Relaxed point defects in BiAuO3 (Pnma)

Each is one defect in a periodic cell, named by the atoms that it adds and removes. Nearby atoms may have rearranged, and its site needn't be the most stable one. Unless it was free, the lattice is the bulk crystal's, which may come from another functional.

One interstitial H atom (Au40Bi40HO120, charge +1), relaxed in r2SCAN+rVV10:
201
Lattice="14.9155 0 0 0 -13.8699 -5.5901 7.4577 6.935 -11.1803" pbc="T T T"
O 17.718 -6.615 -15.711
O 10.207 -6.593 -15.648
O 13.989 -6.615 -15.036
O 21.503 -6.609 -15.049
O 13.982 -3.791 -15.036
O 21.42 -3.784 -15.021
Bi 8.147 -5.29 -14.135
Bi 15.597 -5.205 -14.095
Au 18.643 -6.937 -13.969
Au 18.593 -3.48 -13.978
Bi 21.42 -1.691 -13.99
Bi 14.235 -8.666 -13.892
Au 11.194 -6.927 -13.935
Au 11.219 -3.464 -13.94
Bi 14.232 -1.73 -13.889
Au 11.202 0.002 -13.937
O 18.084 -5.21 -13.085
O 10.635 1.728 -13.053
O 18.064 1.743 -13.079
O 8.37 -7.255 -12.977
O 10.663 -5.192 -13.048
O 8.345 -0.464 -12.951
O 15.836 -0.312 -12.95
O 15.836 -7.259 -12.949
O 15.843 -3.144 -12.949
O 8.487 -3.003 -12.893
H 8.66 -2 -12.91
O 19.555 -3.143 -12.256
O 19.559 -0.327 -12.271
O 12.141 -7.261 -12.207
O 19.574 -7.25 -12.227
O 12.174 -3.144 -12.207
O 12.17 -0.302 -12.206
O 12.094 3.803 -12.199
O 19.556 3.783 -12.219
O 14.389 -5.2 -12.071
O 6.986 -5.15 -12.093
O 6.937 1.684 -12.097
O 14.376 1.74 -12.075
Bi 10.525 -8.668 -11.26
Bi 17.979 -8.667 -11.263
Bi 17.958 -1.738 -11.262
Bi 17.953 5.2 -11.266
Au 7.482 -6.909 -11.213
Au 14.936 -6.936 -11.195
Au 14.938 -3.465 -11.196
Au 7.511 -3.425 -11.172
Bi 10.649 -1.713 -11.193
Au 7.479 -0.036 -11.19
Au 14.934 0.008 -11.196
Au 7.46 3.43 -11.217
Au 14.921 3.476 -11.2
Bi 10.494 5.202 -11.237
Bi 11.926 -5.212 -11.055
Bi 19.359 -5.198 -11.084
Bi 19.339 1.734 -11.084
Bi 11.914 1.765 -11.049
O 7.999 -8.652 -10.33
O 15.477 -8.668 -10.308
O 8.049 -1.726 -10.26
O 15.486 -1.728 -10.316
O 7.976 5.175 -10.344
O 15.458 5.21 -10.317
O 10.275 -10.716 -10.122
O 17.748 -10.723 -10.121
O 10.297 -6.607 -10.121
O 17.772 -6.602 -10.128
O 10.34 -3.782 -10.108
O 17.762 -3.79 -10.131
O 10.334 0.333 -10.089
O 17.755 0.321 -10.134
O 10.282 3.147 -10.099
O 17.746 3.135 -10.126
O 6.551 -10.71 -9.456
O 6.57 -6.6 -9.464
O 6.558 -3.79 -9.481
O 6.554 3.121 -9.462
O 14.009 3.144 -9.453
O 14.01 -10.72 -9.448
O 14.016 -6.613 -9.447
O 14.024 -3.783 -9.445
O 6.573 0.326 -9.448
O 14.022 0.321 -9.444
O 19.195 -1.734 -9.258
O 19.191 5.202 -9.264
O 4.283 -8.67 -9.246
O 11.736 -8.668 -9.249
O 11.797 -1.727 -9.203
O 11.721 5.211 -9.241
Bi 8.172 -5.207 -8.486
Bi 15.623 -5.203 -8.497
Bi 8.175 1.724 -8.498
Bi 15.625 1.743 -8.497
Au 3.731 -10.404 -8.364
Au 11.182 -10.402 -8.372
Au 3.741 -6.933 -8.367
Au 11.194 -6.932 -8.368
Au 3.739 -3.468 -8.37
Au 18.656 0.002 -8.377
Au 11.197 3.471 -8.352
Au 18.655 3.466 -8.377
Bi 6.777 -8.664 -8.318
Bi 14.234 -8.67 -8.307
Au 11.221 -3.469 -8.345
Bi 6.779 -1.723 -8.285
Bi 14.273 -1.728 -8.299
Au 11.231 0.014 -8.334
Bi 6.769 5.154 -8.316
O 3.169 -12.133 -7.482
O 10.632 -12.135 -7.491
O 3.19 -5.201 -7.491
O 10.645 -5.199 -7.488
O 10.659 1.738 -7.467
O 18.113 1.735 -7.495
O 15.858 -3.15 -7.356
O 8.371 3.796 -7.367
O 15.843 3.791 -7.353
O 8.364 -10.072 -7.347
O 15.818 -10.083 -7.333
O 15.835 -7.255 -7.333
O 8.378 -7.248 -7.345
O 8.366 -3.147 -7.349
O 8.376 -0.326 -7.347
O 15.862 -0.311 -7.345
O 4.621 -10.083 -6.602
O 12.08 -10.077 -6.617
O 4.62 -7.261 -6.602
O 12.082 -7.26 -6.607
O 4.631 -3.147 -6.61
O 12.102 -3.148 -6.584
O 4.642 -0.326 -6.624
O 12.122 -0.319 -6.581
O 4.659 3.794 -6.633
O 12.119 3.792 -6.608
O 6.887 -12.133 -6.488
O 14.37 -12.147 -6.495
O 6.899 -5.197 -6.49
O 14.365 -5.197 -6.501
O 6.929 1.737 -6.488
O 14.381 1.738 -6.487
Bi 3.026 -8.665 -5.653
Bi 10.446 -8.667 -5.713
Bi 3.042 -1.729 -5.661
Bi 10.497 -1.728 -5.665
Au 7.436 -10.401 -5.605
Au 14.885 -10.409 -5.595
Au 7.441 -6.93 -5.606
Au 14.875 -6.938 -5.614
Au 7.444 -3.465 -5.602
Au 14.925 -3.473 -5.618
Au 7.462 0.006 -5.598
Au 14.925 0.005 -5.606
Au 7.466 3.475 -5.612
Au 14.93 3.471 -5.606
Bi 4.402 -12.126 -5.461
Bi 11.851 -12.131 -5.485
Bi 4.408 -5.2 -5.464
Bi 11.855 -5.204 -5.464
Bi 4.433 1.733 -5.478
Bi 11.899 1.738 -5.453
O 7.984 -8.666 -4.726
O 15.379 -8.667 -4.717
O 7.989 -1.732 -4.715
O 15.457 -1.736 -4.728
O 10.227 -10.728 -4.552
O 10.207 -6.606 -4.55
O 2.814 -10.713 -4.493
O 2.804 -6.62 -4.492
O 2.784 -3.803 -4.499
O 10.248 -3.785 -4.524
O 2.828 0.329 -4.522
O 10.269 0.331 -4.522
O 6.519 -6.609 -3.861
O 13.91 -6.626 -3.877
O 6.519 -3.781 -3.858
O 14.029 -3.822 -3.868
O 6.54 0.334 -3.858
O 13.994 0.324 -3.866
O 11.671 -8.663 -3.677
O 11.721 -1.735 -3.661
O 4.285 -8.663 -3.648
O 4.255 -1.737 -3.647
Bi 0.692 -5.201 -2.916
Bi 8.129 -5.19 -2.917
Bi 8.146 1.735 -2.903
Bi 15.606 1.739 -2.91
Au 11.115 -6.92 -2.797
Au 3.716 -3.469 -2.76
Au 11.168 -3.465 -2.781
Au 3.719 0.001 -2.764
Au 11.181 0 -2.777
Bi 6.763 -1.728 -2.712
Bi 14.223 -1.737 -2.735
O 0.91 -3.181 -1.789
O 8.364 -3.132 -1.776
O 0.897 -0.347 -1.792
O 8.363 -0.31 -1.763
O 4.609 -0.316 -1
O 12.093 -0.323 -1.028
Au 7.445 0.007 -0.016
Au 14.905 -0.022 -0.048

One interstitial H atom (Au16Bi16HO48, charge +1), loosely relaxed in HSE06:
81
Lattice="0 0 -11.1803 7.4577 6.935 -5.5901 7.4577 -6.935 -5.5901" pbc="T T T"
O 14.108 0.337 -20.694
Au 11.212 -0.005 -19.488
Au 11.16 3.45 -19.503
O 10.681 1.719 -18.64
O 12.059 -0.341 -17.735
Bi 10.537 -1.739 -16.774
Bi 11.872 1.727 -16.623
O 7.888 -1.736 -15.98
O 7.951 5.182 -15.999
O 10.299 3.104 -15.653
O 10.328 -3.809 -15.64
O 10.332 0.328 -15.644
O 6.594 -3.794 -15.073
O 6.538 0.312 -15.11
O 14.056 0.339 -15.128
O 6.647 3.088 -15.099
O 11.69 -1.741 -14.772
Bi 8.155 -5.293 -14.156
Bi 6.575 -1.701 -14.087
Bi 8.156 1.716 -14.121
Bi 6.833 5.156 -13.985
Au 3.686 0.007 -13.911
Au 11.208 -0.005 -13.904
Au 3.741 3.459 -13.897
Au 11.177 3.456 -13.916
O 8.318 -0.49 -12.98
O 3.201 1.737 -13.048
O 10.689 1.722 -13.048
O 8.349 3.765 -13.02
O 8.421 -2.971 -12.933
H 8.625 -1.971 -12.896
O 4.582 -3.138 -12.177
O 4.566 -0.338 -12.175
O 12.105 -0.327 -12.166
O 7.026 -5.166 -12.129
O 6.985 1.687 -12.13
O 4.601 3.785 -12.147
Au 7.46 3.436 -11.275
Au 7.485 -3.439 -11.223
Bi 3.059 -1.75 -11.192
Bi 10.637 -1.727 -11.152
Au 7.459 -0.04 -11.242
Bi 4.4 1.729 -11.028
Bi 11.88 1.748 -11.045
O 7.925 5.189 -10.426
O 7.967 -1.736 -10.33
O 10.353 -3.805 -10.06
O 10.37 0.331 -10.061
O 10.309 3.124 -10.08
O 2.814 0.349 -10.046
O 6.578 -3.815 -9.533
O 6.585 0.335 -9.514
O 6.591 3.114 -9.533
O 4.195 -1.741 -9.195
O 11.736 -1.743 -9.163
Bi 8.142 1.724 -8.552
Bi 8.145 -5.211 -8.542
Bi 6.785 -1.732 -8.357
Bi 6.794 5.19 -8.411
Au 3.721 -0.004 -8.32
Au 3.755 3.457 -8.314
O 3.238 1.73 -7.453
O 8.299 -3.142 -7.409
O 0.89 -0.346 -7.435
O 8.318 -0.344 -7.405
O 8.317 3.79 -7.433
O 4.593 -3.132 -6.586
O 4.596 -0.35 -6.58
O 4.647 3.792 -6.575
O 6.973 -5.216 -6.528
O 6.957 1.724 -6.544
Au 7.449 -3.481 -5.661
Au 0.012 0.01 -5.686
Au 7.436 -0.005 -5.678
Au 7.47 3.446 -5.685
Bi 3.049 -1.74 -5.633
Bi 4.416 1.718 -5.451
O 2.844 0.333 -4.492
O 4.193 -1.736 -3.598
O 0.869 -0.344 -1.845
Au 0.016 -0.015 -0.099

One interstitial H atom (Au16Bi16HO48, charge -1), loosely relaxed in HSE06:
81
Lattice="0 0 -11.1803 7.4577 6.935 -5.5901 7.4577 -6.935 -5.5901" pbc="T T T"
O 14.04 0.322 -20.809
Au 11.165 -3.484 -19.49
Au 11.176 -0.004 -19.503
O 10.722 1.74 -18.647
O 12.062 -0.342 -17.777
Bi 10.461 -1.709 -16.754
Au 7.524 -3.356 -16.721
Bi 11.942 1.729 -16.657
Au 7.496 0.124 -16.62
O 8.038 5.185 -15.928
O 10.436 0.369 -15.69
O 10.371 3.124 -15.689
O 10.307 -3.812 -15.64
O 8.215 -1.376 -15.577
O 14.07 0.301 -15.151
O 6.608 3.181 -15.038
O 6.625 -3.704 -14.942
O 6.512 0.479 -14.937
O 11.658 -1.742 -14.77
Bi 8.134 -5.138 -14.182
Bi 8.128 1.753 -14.021
Bi 6.795 5.24 -13.968
Au 3.762 -3.467 -13.93
Bi 6.894 -1.683 -13.869
Au 3.749 -0.012 -13.918
Au 11.183 -0.007 -13.908
O 10.699 1.735 -13.058
O 3.23 1.711 -13.048
O 8.292 3.809 -12.954
O 8.412 -3.11 -12.908
O 8.391 -0.285 -12.82
O 4.637 -3.122 -12.195
O 4.615 -0.317 -12.164
O 4.568 3.788 -12.156
O 7.011 -5.196 -12.115
O 11.934 -0.378 -12.126
O 6.951 1.725 -12.017
Au 7.479 -3.474 -11.199
Bi 10.449 -1.764 -11.186
Bi 3.102 -1.748 -11.212
Au 7.466 3.459 -11.201
Au 7.456 0.01 -11.114
Bi 4.397 1.742 -11.045
Bi 11.824 1.69 -11.032
O 7.978 5.197 -10.388
O 7.926 -1.746 -10.279
O 2.865 0.322 -10.076
O 10.282 0.34 -10.057
O 10.334 3.131 -10.08
O 10.295 -3.851 -10.05
O 6.586 -3.844 -9.469
O 6.582 0.312 -9.355
O 6.634 3.118 -9.448
O 4.251 -1.741 -9.196
O 11.634 -1.747 -9.184
Bi 8.162 -5.248 -8.59
Bi 8.127 1.679 -8.416
Bi 6.833 5.172 -8.393
Au 3.748 -3.475 -8.338
Au 3.74 -0.009 -8.331
Au 3.721 3.458 -8.312
Bi 6.831 -1.806 -8.21
O 0.882 -0.328 -7.462
O 3.229 1.719 -7.467
O 8.329 -3.246 -7.4
O 8.319 3.759 -7.365
O 8.341 -0.348 -7.184
O 6.658 -5.656 -6.925
O 4.62 -3.146 -6.598
O 4.622 -0.336 -6.587
O 4.561 3.795 -6.554
O 6.886 1.757 -6.467
H 6.81 -4.786 -6.407
Au 7.436 6.787 -5.769
Au 0.036 -0.013 -5.697
Bi 3.108 -1.744 -5.619
Au 7.466 3.466 -5.61
Bi 4.409 1.735 -5.451
O 2.875 0.307 -4.486
O 4.255 -1.737 -3.617
O 0.98 -0.475 -1.865

One interstitial H atom (Au16Bi16HO48, atomic moments summing to 0.9 μB), loosely relaxed in HSE06:
81
Lattice="0 0 -11.1803 7.4577 6.935 -5.5901 7.4577 -6.935 -5.5901" pbc="T T T"
O 14.081 0.318 -20.713
Au 11.216 0 -19.488
Au 11.168 3.449 -19.513
O 10.7 1.724 -18.638
O 12.053 -0.348 -17.734
Bi 10.529 -1.736 -16.776
Bi 11.925 1.729 -16.635
O 7.893 -1.738 -15.955
O 7.957 5.18 -16.003
O 10.343 -3.811 -15.655
O 10.34 3.111 -15.667
O 10.356 0.335 -15.649
O 14.048 0.325 -15.189
O 6.556 -3.805 -15.079
O 6.537 0.306 -15.083
O 6.643 3.084 -15.096
O 11.685 -1.743 -14.773
Bi 8.099 -5.31 -14.143
Bi 8.147 1.691 -14.098
Bi 6.599 -1.723 -14.035
Bi 6.835 5.137 -13.994
Au 3.686 0.01 -13.921
Au 11.207 -0.008 -13.901
Au 3.735 3.455 -13.899
O 10.698 1.726 -13.053
O 8.425 -2.946 -13.041
O 3.207 1.735 -13.047
O 8.349 3.751 -13.014
H 8.689 -1.984 -12.938
O 8.312 -0.433 -12.932
O 6.947 -5.297 -12.236
O 4.6 -3.136 -12.192
O 4.577 -0.342 -12.191
O 12.085 -0.333 -12.157
O 4.6 3.794 -12.154
O 6.937 1.714 -12.139
Au 7.46 3.437 -11.268
Au 7.469 6.885 -11.333
Au 7.467 -3.439 -11.231
Bi 3.076 -1.752 -11.197
Au 7.46 0.018 -11.185
Bi 10.589 -1.723 -11.136
Bi 4.41 1.73 -11.038
Bi 11.892 1.748 -11.048
O 7.972 5.165 -10.405
O 8.032 -1.617 -10.233
O 10.336 -3.806 -10.057
O 2.844 0.333 -10.066
O 10.379 0.342 -10.061
O 10.314 3.121 -10.087
O 6.546 0.402 -9.473
O 6.586 3.129 -9.526
O 6.538 -3.807 -9.425
O 4.216 -1.738 -9.2
O 11.714 -1.743 -9.163
Bi 8.099 -5.171 -8.582
Bi 8.134 1.722 -8.53
Bi 6.826 -1.737 -8.361
Bi 6.805 5.203 -8.422
Au 3.734 -3.473 -8.329
Au 3.727 -0.005 -8.326
Au 3.743 3.454 -8.315
O 0.926 -0.413 -7.477
O 3.23 1.726 -7.459
O 8.342 -3.131 -7.378
O 8.351 -0.319 -7.368
O 8.311 3.791 -7.426
O 4.594 -3.131 -6.581
O 4.589 -0.34 -6.577
O 4.612 3.789 -6.568
O 6.97 -5.211 -6.53
O 6.948 1.722 -6.527
Au 7.438 -0.004 -5.653
Au 7.466 3.445 -5.68
Au 7.47 6.916 -5.703
Au 7.45 -3.48 -5.649
Bi 3.052 -1.742 -5.635
Bi 4.404 1.72 -5.455
O 2.838 0.334 -4.5
O 4.187 -1.734 -3.605
O 0.863 -0.339 -1.861
